Relaxed structures from a DFT study of these cases:
- an O vacancy with added 2 H near the interface of amorphous HfO2 on amorphous InGaZn4O7
- an O vacancy near the interface of amorphous HfO2 on amorphous InGaZn4O7

They can include metastable forms and reference structures, such as a clean host or a free molecule. Learned potentials proposed many of the starting structures, and made any amorphous part.

A periodic cell (Ga11H2Hf40In11O156Zn44, charge +1, net moment 1 μB), relaxed in r2SCAN:
264
Lattice="11 0 0 0 11 0 0 0 26.5684" pbc="T T T"
O 4.343 8.598 0.15
O 10.886 7.133 0.591
O 2.894 6.486 0.674
In 1.533 2.526 0.812
O 9.686 9.526 0.901
O 6.722 8.984 0.959
Zn 0.141 10.81 1.077
Zn 7.308 7.131 1.171
O 6.15 5.563 1.307
Zn 5.877 1.803 1.458
O 1.302 4.466 1.468
Zn 2.831 8.371 1.512
O 1.83 9.97 1.518
In 7.959 10.523 1.624
O 5.152 10.991 1.553
O 10.882 1.607 1.985
Zn 4.409 6.025 1.98
Zn 3.305 0.054 2.182
Zn 10.153 7.97 2.227
O 7.802 1.471 2.294
O 2.651 1.876 2.448
O 5.41 3.271 2.578
O 8.918 4.153 2.642
Zn 5.519 9.157 2.606
Ga 9.315 2.386 2.742
Zn 6.943 4.386 2.686
O 8.411 7.278 2.802
O 4.223 7.799 2.881
Zn 1.469 5.172 3.224
O 3.45 5.416 3.603
O 0.127 6.521 3.643
O 7.057 9.977 3.607
Zn 0.994 1.854 3.693
In 3.75 3.228 3.747
O 10.277 9.182 3.922
O 4.025 10.564 4.011
In 9.068 5.722 4.12
Zn 5.81 0.282 4.391
O 1.728 3.525 4.43
O 9.979 1.892 4.479
Zn 8.228 8.723 4.505
O 7.121 4.897 4.604
Ga 3.613 7.026 4.631
O 2.206 8.362 4.563
Zn 10.175 10.961 4.706
Ga 0.426 7.96 4.773
O 5.05 2.077 5.029
O 1.304 0.314 5.077
Ga 2.76 10.031 5.17
Zn 6.403 3.375 5.456
O 8.316 7.206 5.685
O 5.083 7.393 5.682
Zn 1.087 4.689 5.911
O 10.094 4.97 5.859
Zn 9.602 3.074 6.08
Zn 6.567 6.162 6.077
O 8.925 10.394 6.086
O 2.433 6.102 6.226
O 6.038 10.859 6.388
Ga 1.226 1.353 6.636
O 0.142 7.944 6.587
O 7.811 2.425 6.708
Zn 5.411 8.993 6.704
Zn 4.71 1.324 6.771
Ga 7.726 0.513 6.922
O 0.489 2.992 6.923
O 5.422 4.527 6.867
O 3.312 9.487 6.887
In 9.527 6.565 7.329
Zn 10.218 9.57 7.345
O 2.892 1.137 7.413
Zn 3.766 5.3 7.432
Zn 2.035 7.678 7.536
O 0.174 0.271 7.713
O 7.723 5.509 7.975
O 6.412 8.34 8.304
In 6.686 3.642 8.376
O 5.289 2.042 8.499
Ga 2.704 10.458 8.47
O 7.771 0.283 8.739
Zn 0.678 3.895 8.7
O 10.781 5.613 8.767
O 3.544 6.901 8.792
O 9.449 8.402 8.753
O 2.649 4.148 8.853
O 1.545 9.063 8.902
Zn 3.362 2.36 9.181
Ga 0.292 0.924 9.439
Zn 4.687 8.364 9.357
Zn 5.814 0.547 9.579
In 6.8 6.465 9.571
O 4.259 10.255 9.59
O 10.727 2.6 9.812
In 7.756 9.359 9.779
O 2.09 0.765 9.852
O 5.402 4.92 10.029
In 10.967 8.922 10.28
Zn 8.345 1.346 10.442
O 7.445 3.113 10.405
In 3.341 5.514 10.375
O 10.185 10.886 10.426
Ga 10.347 5.921 10.5
O 6.105 8.042 10.803
O 8.485 6.134 10.889
O 4.104 2.109 11.024
O 6.952 0.003 11.08
O 0.559 7.14 11.181
Zn 5.627 3.338 11.266
O 8.98 8.897 11.512
In 3.405 10.993 11.5
Zn 8.459 4.275 11.624
Zn 10.814 2.627 11.754
O 10.471 4.554 11.756
O 2.369 4.604 12.088
O 3.775 6.923 12.067
O 1.698 9.814 12.058
Zn 2.086 7.941 12.241
O 9.171 1.578 12.341
Zn 9.534 10.609 12.293
Zn 2.774 2.697 12.381
Zn 8.366 7.394 12.523
Ga 5.246 7.997 12.468
O 4.785 9.782 12.672
Zn 6.53 10.759 12.925
O 1.069 1.915 13.018
O 5.173 3.971 13.099
Zn 0.656 5.386 13.099
O 3.678 1.031 13.424
Zn 3.654 5.29 13.406
O 6.572 7.064 13.387
O 8.216 4.123 13.565
O 6.675 1.589 13.794
Zn 1.183 10.759 13.758
Ga 8.393 2.295 13.894
Zn 6.501 5.086 13.938
O 9.584 6.701 13.889
O 1.535 7.015 13.893
O 10.283 9.953 13.967
O 7.271 9.602 14.304
Zn 10.835 8.076 14.376
Hf 4.895 2.225 14.519
Zn 4.147 10.269 14.615
O 2.94 3.279 14.71
O 10.986 4.304 14.694
O 4.584 8.221 14.839
Hf 0.988 2.556 14.999
H 3.731 5.777 14.973
O 2.335 9.62 15.024
O 9.559 1.73 15.242
Hf 9.291 5.271 15.307
Hf 2.702 7.636 15.515
Hf 6.587 7.899 15.451
Hf 8.848 10.309 15.456
O 1.064 0.692 15.57
O 7.249 5.942 15.574
O 4.809 0.759 15.948
O 5.251 3.756 15.87
O 8.543 8.378 16.143
O 8.163 3.836 16.247
O 0.68 8.041 16.191
O 7.628 0.579 16.486
Hf 3.344 4.25 16.595
O 2.304 5.982 16.849
O 10.265 10.045 16.827
O 1.733 3.105 16.883
Hf 1.353 10.184 16.94
O 5.371 6.662 16.997
O 6.05 9.284 16.974
O 9.784 6.046 17.075
Hf 8.737 2.178 17.25
Hf 6.531 4.785 17.315
O 2.98 8.651 17.342
H 1.48 6.056 17.361
Hf 10.134 7.999 17.535
Hf 5.9 0.309 17.639
O 10.211 3.552 18.097
Hf 4.771 8.227 18.098
O 1.852 0.645 18.182
O 7.11 2.866 18.26
O 4.559 4.306 18.255
O 10.081 1.079 18.385
Hf 0.816 2.275 18.62
O 7.626 5.797 18.693
O 0.501 9.169 18.717
O 4.772 10.112 18.909
O 7.444 0.34 19.015
O 8.784 8.662 18.982
O 5.052 1.626 19.208
Hf 9.488 5.126 19.191
O 0.211 6.517 19.181
O 2.075 3.888 19.369
Hf 9.269 10.646 19.629
O 5.59 7.514 19.835
Hf 4.059 3.36 20.033
Hf 7.096 2.056 20.31
O 8.553 3.606 20.341
Hf 1.525 5.522 20.444
Hf 7.616 7.757 20.373
Hf 1.127 8.864 20.532
Hf 4.308 0.101 20.556
O 0.444 2.028 20.601
O 2.622 7.414 20.65
O 2.378 10.395 20.689
O 8.844 1.122 20.92
O 10.712 4.677 20.936
O 8.848 6.402 20.986
O 3.226 1.793 21.079
O 5.798 3.521 21.058
O 10.788 10.36 21.074
O 8.244 9.553 21.31
O 3.401 4.892 21.355
O 6.065 0.61 21.471
Hf 9.818 2.757 21.673
Hf 4.591 7.392 21.689
O 4.669 9.476 21.813
Hf 1.502 0.852 21.903
O 10.94 7.859 22.025
O 6.627 8.009 22.213
O 1.277 5.779 22.511
O 5.648 5.905 22.617
Hf 10.001 5.944 22.633
O 7.764 2.591 22.674
Hf 6.507 10.069 22.724
O 1.529 3.024 22.89
Hf 9.861 9.878 22.912
Hf 6.412 4.094 22.985
O 1.412 9.642 23.007
O 10.75 1.086 23.061
O 10.145 3.94 23.334
Hf 2.767 4.44 23.288
O 3.518 7.413 23.397
O 8.131 5.488 23.496
Hf 1.472 7.625 23.52
O 4.542 3.421 23.628
O 8.221 10.881 23.585
O 2.519 0.822 23.703
O 8.849 8.192 23.749
Hf 7.013 7.116 24.138
O 5.667 0.6 24.245
O 6.027 8.937 24.527
Hf 0.338 2.479 24.574
O 10.875 6.717 24.56
Hf 7.654 1.487 24.696
O 10.678 9.723 24.821
Hf 4.039 1.805 24.877
O 2.377 5.703 24.865
O 7.078 3.563 24.999
Zn 9.001 4.141 25.033
Hf 1.784 10.411 24.983
O 9.421 2.082 25.228
O 5.519 6.1 25.24
O 2.054 8.413 25.318
O 2.315 2.973 25.406
Hf 3.842 7.159 25.498
Hf 9.783 8.127 25.712
O 3.593 0.012 25.841
O 10.88 4.127 25.814
O 8.101 7.061 25.933
O 0.816 0.917 26.026
Hf 5.503 10.164 26.145
O 7.226 0.384 26.338
Zn 5.831 4.39 26.315
O 5.004 2.599 26.416
Hf 1.025 5.668 26.452

A periodic cell (Ga11H2Hf40In11O156Zn44, charge +1, net moment 1 μB), relaxed in r2SCAN:
264
Lattice="11 0 0 0 11 0 0 0 26.5684" pbc="T T T"
O 4.369 8.608 0.136
O 10.918 7.104 0.546
O 2.94 6.455 0.655
In 1.449 2.504 0.874
O 6.747 8.966 0.929
O 9.694 9.484 0.868
Zn 7.32 7.109 1.134
Zn 0.118 10.785 1.077
O 6.16 5.55 1.305
O 1.87 9.976 1.346
Zn 5.878 1.795 1.455
O 1.256 4.468 1.491
Zn 2.855 8.361 1.469
O 5.153 10.98 1.519
In 7.972 10.502 1.607
O 10.833 1.561 2.03
Zn 4.414 5.997 1.981
Zn 3.303 0.05 2.152
Zn 10.153 7.915 2.189
O 7.774 1.444 2.304
O 2.607 1.844 2.489
Zn 5.518 9.138 2.544
O 5.357 3.268 2.551
O 8.882 4.128 2.662
Zn 6.905 4.364 2.696
Ga 9.274 2.364 2.78
O 8.406 7.259 2.786
O 4.213 7.793 2.866
Zn 1.45 5.178 3.236
O 3.432 5.415 3.608
O 0.098 6.527 3.638
O 7.032 9.959 3.587
Zn 0.962 1.844 3.733
In 3.718 3.214 3.749
O 10.249 9.187 3.897
O 3.988 10.567 3.997
In 9.036 5.707 4.119
Zn 5.782 0.258 4.382
O 1.7 3.528 4.441
O 9.941 1.886 4.514
Zn 8.2 8.691 4.457
O 7.08 4.887 4.61
Ga 3.594 7.035 4.614
O 2.18 8.366 4.554
Zn 10.132 10.949 4.714
Ga 0.394 7.971 4.762
O 5.028 2.072 5.025
O 1.266 0.3 5.093
Ga 2.737 10.034 5.173
Zn 6.369 3.373 5.484
O 8.278 7.201 5.67
O 5.051 7.394 5.682
Zn 1.052 4.692 5.919
O 10.058 4.969 5.86
Zn 9.564 3.076 6.109
Zn 6.527 6.156 6.08
O 8.892 10.402 6.104
O 2.392 6.106 6.238
O 6.005 10.863 6.385
Ga 1.19 1.351 6.645
O 0.102 7.953 6.575
O 7.77 2.431 6.737
Zn 5.376 8.998 6.696
Zn 4.672 1.326 6.768
Ga 7.69 0.518 6.931
O 0.457 2.994 6.929
O 5.372 4.526 6.887
O 3.287 9.491 6.893
In 9.484 6.575 7.317
Zn 10.191 9.577 7.35
O 2.858 1.133 7.412
Zn 3.711 5.294 7.453
Zn 1.994 7.675 7.535
O 0.141 0.279 7.728
O 7.673 5.514 7.97
O 6.362 8.349 8.306
In 6.62 3.649 8.41
O 5.232 2.04 8.508
Ga 2.665 10.469 8.48
Zn 0.655 3.897 8.705
O 10.749 5.615 8.739
O 9.41 8.407 8.749
O 7.714 0.289 8.755
O 3.493 6.896 8.82
O 2.618 4.149 8.871
O 1.505 9.068 8.891
Zn 3.328 2.365 9.211
Ga 0.262 0.947 9.449
Zn 4.627 8.37 9.351
Zn 5.761 0.551 9.584
In 6.739 6.473 9.557
O 4.212 10.259 9.62
O 10.672 2.617 9.805
In 7.706 9.36 9.77
O 2.063 0.789 9.858
O 5.358 4.925 10.069
In 10.933 8.944 10.28
Zn 8.261 1.366 10.438
O 7.365 3.128 10.439
In 3.299 5.516 10.417
O 10.147 10.905 10.422
Ga 10.297 5.92 10.462
O 6.033 8.039 10.796
O 8.437 6.145 10.859
O 6.876 0.003 11.099
O 4.069 2.133 11.075
O 0.484 7.146 11.175
Zn 5.566 3.389 11.375
O 8.932 8.912 11.49
In 3.388 10.995 11.536
Zn 8.393 4.299 11.632
O 10.388 4.561 11.736
Zn 10.734 2.632 11.751
O 1.677 9.807 11.998
O 2.258 4.636 12.059
O 3.734 6.874 12.151
Zn 2.066 7.939 12.183
O 9.062 1.603 12.335
Zn 9.445 10.641 12.253
Zn 2.688 2.709 12.357
Zn 8.378 7.384 12.478
Ga 5.215 7.94 12.464
O 4.74 9.705 12.794
Zn 6.404 10.848 12.941
O 0.987 1.865 12.972
Zn 0.55 5.427 13.061
O 5.145 4.06 13.229
O 6.615 7.118 13.371
O 3.683 0.986 13.477
O 8.167 4.163 13.586
Zn 3.466 5.183 13.575
Zn 1.113 10.874 13.661
O 6.534 1.657 13.834
O 1.454 7.05 13.831
Ga 8.264 2.325 13.88
O 9.526 6.687 13.914
O 10.287 9.964 13.871
Zn 6.488 5.19 13.958
Zn 10.762 8.1 14.345
O 7.256 9.683 14.291
O 2.902 3.29 14.377
Zn 4.088 10.372 14.628
Hf 4.772 2.293 14.666
O 10.897 4.305 14.684
O 2.289 9.662 14.9
Hf 1.102 2.701 14.971
O 4.568 7.85 14.97
O 9.36 1.58 15.199
Hf 9.236 5.287 15.364
H 3.105 5.664 15.358
Hf 2.569 7.751 15.431
Hf 6.697 8.037 15.392
Hf 8.886 10.406 15.378
O 1.081 0.817 15.538
O 7.162 5.992 15.674
O 4.809 0.671 16.02
O 4.992 3.741 16.099
H 4.926 6.506 16.132
O 8.582 8.406 16.097
O 8.125 3.766 16.212
O 0.653 7.894 16.17
O 7.588 0.425 16.578
O 10.338 10.023 16.637
O 1.776 3.306 16.807
Hf 1.355 10.318 16.913
O 5.02 6.258 17.075
O 5.882 8.949 17.051
Hf 8.733 2.086 17.23
O 9.766 6.044 17.16
Hf 3.352 4.545 17.301
O 2.862 8.798 17.253
Hf 6.566 4.6 17.399
Hf 10.154 8.031 17.525
Hf 5.872 0.03 17.691
O 10.201 3.521 18.033
O 1.935 0.75 18.103
O 10.127 1.035 18.309
O 7.196 2.794 18.315
O 2.824 6.214 18.278
Hf 4.378 7.95 18.27
Hf 0.851 2.324 18.547
O 4.855 4.186 18.587
O 7.594 5.725 18.706
O 0.337 9.428 18.682
O 8.736 8.656 18.907
O 4.696 9.863 18.961
O 7.451 0.23 19.052
O 5.064 1.45 19.226
O 2.312 3.796 19.196
Hf 9.491 5.103 19.191
O 0.257 6.897 19.328
Hf 9.347 10.587 19.596
O 5.618 7.405 19.818
Hf 1.782 5.669 20.107
Hf 4.15 3.19 20.193
O 8.625 3.605 20.347
Hf 7.635 7.734 20.33
Hf 7.176 1.951 20.351
Hf 1.057 8.767 20.405
O 0.614 2.002 20.538
O 2.787 7.575 20.517
O 2.37 10.312 20.568
Hf 4.325 10.954 20.577
O 10.92 4.675 20.699
O 8.961 1.106 20.856
O 8.934 6.398 20.91
O 5.88 3.397 21.128
O 10.86 10.343 21.079
O 3.523 4.982 21.19
O 3.316 1.633 21.251
O 8.339 9.504 21.282
O 6.125 0.511 21.46
Hf 9.976 2.736 21.591
Hf 4.666 7.368 21.683
Hf 1.545 0.69 21.885
O 4.676 9.431 21.898
O 10.917 7.992 22.073
O 6.673 7.992 22.174
O 1.376 5.966 22.286
Hf 10.171 5.914 22.486
O 7.841 2.542 22.649
O 5.712 5.87 22.62
Hf 6.541 10.049 22.776
Hf 9.855 9.867 22.877
O 10.801 1.162 22.95
O 1.712 3.269 22.979
Hf 6.527 4.071 22.993
O 1.628 9.716 23.027
O 10.272 3.965 23.188
Hf 2.93 4.695 23.164
O 3.524 7.266 23.35
O 8.241 5.5 23.427
Hf 1.49 7.709 23.5
O 4.595 3.482 23.628
O 8.254 10.9 23.552
O 2.3 0.994 23.825
O 8.788 8.283 23.795
Hf 7.073 7.076 24.119
O 5.71 0.572 24.227
Hf 0.529 2.457 24.511
O 10.894 6.715 24.461
O 6.009 8.875 24.519
Hf 7.731 1.502 24.684
O 10.761 9.657 24.744
Hf 4.036 1.889 24.867
Zn 9.13 4.14 24.909
O 2.397 5.693 24.855
O 7.176 3.583 24.97
O 9.524 2.096 25.098
Hf 1.825 10.423 25.074
O 5.558 6.087 25.233
O 2.118 8.393 25.305
Hf 3.881 7.154 25.487
O 2.391 2.914 25.616
O 10.969 4.101 25.734
Hf 9.807 8.098 25.666
O 3.656 0.031 25.766
O 8.148 6.994 25.916
O 0.779 0.89 26.061
Hf 5.541 10.176 26.098
O 7.292 0.358 26.311
Zn 5.899 4.392 26.286
O 5.133 2.576 26.358
Hf 1.07 5.631 26.436

A periodic cell (Ga11H2Hf40In11O156Zn44, charge +1, net moment 1 μB), relaxed in r2SCAN:
264
Lattice="11 0 0 0 11 0 0 0 26.5684" pbc="T T T"
O 4.361 8.581 0.114
O 10.907 7.109 0.568
O 2.901 6.452 0.66
In 1.519 2.526 0.803
O 6.732 8.956 0.945
O 9.693 9.493 0.91
Zn 0.105 10.813 1.077
Zn 7.321 7.107 1.152
O 6.158 5.545 1.306
O 1.856 9.975 1.302
Zn 5.884 1.779 1.439
O 1.272 4.462 1.445
Zn 2.836 8.358 1.458
O 5.164 10.966 1.527
In 7.962 10.496 1.616
O 10.873 1.59 1.994
Zn 4.416 6.01 1.966
Zn 3.303 0.039 2.119
Zn 10.157 7.937 2.208
O 7.798 1.447 2.289
O 2.641 1.851 2.429
O 5.413 3.243 2.563
O 8.922 4.136 2.624
Zn 5.513 9.14 2.573
Ga 9.305 2.368 2.743
Zn 6.945 4.36 2.674
O 8.414 7.257 2.794
O 4.198 7.797 2.845
Zn 1.47 5.171 3.194
O 3.451 5.402 3.576
O 0.126 6.524 3.629
O 7.042 9.955 3.596
Zn 0.986 1.84 3.692
In 3.746 3.206 3.721
O 10.259 9.184 3.918
O 3.996 10.572 3.978
In 9.075 5.698 4.105
Zn 5.792 0.269 4.372
O 1.725 3.518 4.4
O 9.963 1.887 4.481
O 2.188 8.381 4.526
Zn 8.216 8.686 4.461
O 7.131 4.875 4.583
Ga 3.586 7.029 4.594
Zn 10.142 10.957 4.717
Ga 0.414 7.965 4.764
O 5.039 2.072 5.023
O 1.29 0.311 5.079
Ga 2.75 10.037 5.161
Zn 6.406 3.361 5.453
O 5.073 7.395 5.63
O 8.318 7.195 5.67
O 10.097 4.965 5.85
Zn 1.081 4.673 5.878
Zn 6.567 6.165 6.024
Zn 9.591 3.067 6.085
O 8.922 10.416 6.125
O 2.412 6.115 6.15
O 6.028 10.851 6.368
Ga 1.224 1.341 6.641
O 0.142 7.957 6.583
O 7.802 2.425 6.716
Zn 5.399 8.986 6.661
Zn 4.7 1.306 6.762
O 5.458 4.555 6.835
Ga 7.698 0.518 6.944
O 0.479 2.979 6.902
O 3.284 9.478 6.885
Zn 3.765 5.291 7.299
In 9.542 6.566 7.316
O 2.888 1.113 7.423
Zn 10.211 9.578 7.364
Zn 2.027 7.694 7.512
O 0.204 0.259 7.747
O 7.769 5.489 7.966
O 6.409 8.344 8.257
In 6.672 3.658 8.385
O 5.294 2.048 8.464
Ga 2.677 10.455 8.49
Zn 0.734 3.901 8.669
O 2.706 4.115 8.676
O 10.852 5.637 8.743
O 3.566 6.91 8.68
O 7.731 0.308 8.769
O 9.437 8.415 8.766
O 1.539 9.045 8.94
Zn 3.38 2.358 9.179
Zn 4.676 8.374 9.303
Ga 0.293 0.969 9.456
In 6.818 6.499 9.501
O 4.234 10.245 9.625
Zn 5.726 0.643 9.704
O 10.745 2.655 9.803
In 7.721 9.396 9.757
O 2.09 0.789 9.884
O 5.457 4.927 9.991
In 3.396 5.496 10.215
In 10.944 8.972 10.318
Zn 8.295 1.384 10.426
O 7.407 3.136 10.426
O 10.164 10.951 10.441
Ga 10.366 5.9 10.462
O 6.115 8.083 10.749
O 8.492 6.136 10.828
O 4.219 2.02 10.999
O 6.911 0.03 11.139
Zn 5.597 3.408 11.35
O 0.435 7.173 11.266
O 8.953 8.95 11.495
In 3.376 10.946 11.536
Zn 8.423 4.297 11.627
O 2.404 4.47 11.702
Zn 10.794 2.653 11.754
O 10.423 4.569 11.771
O 3.793 6.939 11.912
O 1.671 9.757 12.036
Zn 2.07 7.867 12.168
O 9.076 1.671 12.346
Zn 2.746 2.649 12.281
Zn 9.386 10.695 12.254
Zn 8.405 7.379 12.405
Ga 5.244 7.985 12.388
O 4.742 9.731 12.837
O 1.023 1.872 12.985
Zn 6.387 10.927 12.975
O 5.128 4.13 13.177
Zn 0.3 5.562 13.198
Zn 3.347 5.237 13.255
O 6.656 7.192 13.327
O 3.672 1.092 13.457
O 8.138 4.215 13.586
Zn 1.08 10.9 13.667
O 1.858 6.622 13.76
O 9.62 6.639 13.827
O 6.506 1.743 13.853
Ga 8.25 2.375 13.879
Zn 6.447 5.266 13.927
O 10.23 10.072 13.893
O 2.886 3.465 14.32
O 7.247 9.779 14.342
Zn 10.387 8.238 14.523
Zn 4.027 10.519 14.632
Hf 4.747 2.442 14.66
O 10.811 4.257 14.746
O 4.578 7.657 14.945
O 2.29 9.693 14.885
Hf 1.145 2.765 14.976
O 9.298 1.608 15.23
Hf 2.569 7.717 15.336
Hf 9.169 5.297 15.385
Hf 6.684 8.075 15.352
Hf 8.87 10.488 15.446
O 1.075 0.871 15.556
O 7.14 6.035 15.652
O 4.78 0.767 16.014
H 2.76 5.837 15.998
O 0.602 7.815 15.988
O 8.667 8.361 15.958
O 4.941 3.815 16.141
O 8.077 3.801 16.236
H 4.912 6.49 16.162
O 7.573 0.455 16.657
O 10.361 9.99 16.667
O 1.805 3.318 16.839
Hf 1.386 10.311 16.887
O 5.883 8.99 17
O 5.024 6.262 17.116
O 9.723 6.022 17.16
O 2.866 8.721 17.176
Hf 8.726 2.143 17.259
Hf 6.526 4.63 17.443
Hf 3.296 4.651 17.435
Hf 10.248 7.965 17.555
Hf 5.811 0.099 17.695
O 1.929 0.721 18.118
O 10.184 3.518 18.072
Hf 4.401 7.97 18.216
O 10.088 1.009 18.31
O 7.175 2.81 18.343
Hf 0.839 2.304 18.54
O 2.941 6.283 18.625
O 0.562 9.242 18.602
O 4.863 4.214 18.652
O 7.579 5.783 18.74
O 8.793 8.626 18.889
O 4.63 9.895 18.923
O 7.359 0.214 19.105
O 5.034 1.469 19.235
O 2.263 3.818 19.245
Hf 9.497 5.134 19.225
O 0.155 6.732 19.263
Hf 9.234 10.604 19.612
O 5.555 7.44 19.837
Hf 4.121 3.21 20.232
Hf 1.718 5.641 20.263
Hf 7.608 7.698 20.299
Hf 7.138 1.975 20.381
O 8.594 3.616 20.38
O 0.56 1.979 20.513
Hf 1.046 8.822 20.467
Hf 4.314 10.959 20.588
O 2.354 10.331 20.653
O 10.86 4.653 20.777
O 8.916 1.124 20.864
O 2.579 7.528 20.925
O 8.88 6.384 20.964
O 10.781 10.323 21.033
O 3.306 1.64 21.248
O 5.853 3.405 21.162
O 3.437 4.877 21.344
O 8.264 9.497 21.258
O 6.089 0.529 21.491
Hf 9.954 2.753 21.6
Hf 4.651 7.325 21.727
Hf 1.52 0.76 21.92
O 4.696 9.407 21.863
O 10.911 7.895 22.042
O 6.674 7.945 22.176
O 1.307 5.789 22.428
O 5.713 5.848 22.638
Hf 10.091 5.918 22.577
O 7.799 2.526 22.68
Hf 6.573 9.999 22.718
O 1.539 3.007 22.84
Hf 9.916 9.828 22.915
O 10.742 1.091 22.983
Hf 6.471 4.045 23.041
O 1.39 9.684 23.031
O 10.2 3.93 23.246
Hf 2.752 4.431 23.265
O 3.6 7.373 23.436
Hf 1.553 7.632 23.429
O 8.206 5.459 23.51
O 8.261 10.847 23.548
O 4.542 3.415 23.62
O 2.402 0.845 23.798
O 8.851 8.204 23.761
Hf 7.064 7.073 24.14
O 5.693 0.58 24.25
Hf 0.393 2.421 24.536
O 10.923 6.726 24.496
O 6.082 8.902 24.511
Hf 7.704 1.447 24.663
O 2.396 5.677 24.836
Hf 4.048 1.795 24.862
O 10.675 9.742 24.851
O 7.109 3.517 25.013
Zn 9.053 4.119 24.973
Hf 1.79 10.376 25.083
O 9.466 2.069 25.183
O 5.564 6.069 25.249
O 2.068 8.359 25.275
O 2.333 2.973 25.402
Hf 3.871 7.112 25.497
O 10.918 4.109 25.74
Hf 9.818 8.102 25.687
O 3.634 10.996 25.821
O 8.142 7.027 25.932
O 0.808 0.922 26.054
Hf 5.536 10.146 26.108
O 7.266 0.35 26.321
Zn 5.846 4.36 26.318
O 4.999 2.584 26.409
Hf 1.039 5.651 26.406
